Relaxed crystal structures

W2MoS6 (Cm), relaxed in r2SCAN+D4:
{"group": "Cm", "cell": {"a": 5.5, "b": 9.527, "c": 6.515, "beta": 106.35}, "sites": [["Mo", "2a", 0, 0, 0], ["W", "4b", 0, 0.3333, -0.0001], ["S", "2a", 0.4172, 0, 0.249], ["S", "2a", 0.2512, 0, 0.7511], ["S", "4b", 0.4159, 0.3329, 0.2489], ["S", "4b", 0.2499, 0.3329, 0.7511]]}

WMoSe2S2 (P-6m2), relaxed in r2SCAN+D4:
{"group": "P-6m2", "cell": {"a": 3.234, "c": 12.882}, "sites": [["W", "1c", "1/3", "2/3", 0], ["S", "2i", "2/3", "1/3", 0.1196], ["Mo", "1f", "2/3", "1/3", 0.5], ["Se", "2h", "1/3", "2/3", 0.3695]]}

WMoSeS3 (P3m1), relaxed in r2SCAN+D4:
{"group": "P3m1", "cell": {"a": 3.202, "c": 13.853}, "sites": [["W", "1a", 0, 0, 0], ["S", "1b", "1/3", "2/3", 0.1119], ["S", "1b", "1/3", "2/3", 0.8881], ["S", "1b", "1/3", "2/3", 0.38], ["Mo", "1a", 0, 0, 0.4906], ["Se", "1b", "1/3", "2/3", 0.6136]]}

MoO3 (I4mm), relaxed in r2SCAN+D4:
{"group": "I4mm", "cell": {"a": 3.674, "c": 9.477}, "sites": [["Mo", "2a", 0, 0, 0.0526], ["O", "2a", 0, 0, 0.2286], ["O", "4b", 0, 0.5, 0.0044]]}

MoO3 (R3m), relaxed in r2SCAN+D4:
{"group": "R3m", "cell": {"a": 5.404, "c": 6.709}, "sites": [["Mo", "3a", 0, 0, 0], ["O", "9b", 0.1662, 0.8338, 0.7842]]}

WMoO6 (P21/m), relaxed in r2SCAN+D4:
{"group": "P2_1/m", "cell": {"a": 3.75, "b": 3.71, "c": 15.804, "beta": 96.29}, "sites": [["Mo", "2e", 0.0747, 0.25, 0.0942], ["W", "2e", 0.1895, 0.25, 0.3665], ["O", "2e", 0.1084, 0.25, 0.2007], ["O", "2e", 0.5441, 0.25, 0.0766], ["O", "2e", 0.9718, 0.25, 0.9394], ["O", "2e", 0.672, 0.25, 0.3416], ["O", "2e", 0.8339, 0.25, 0.6612], ["O", "2e", 0.2375, 0.25, 0.4733]]}
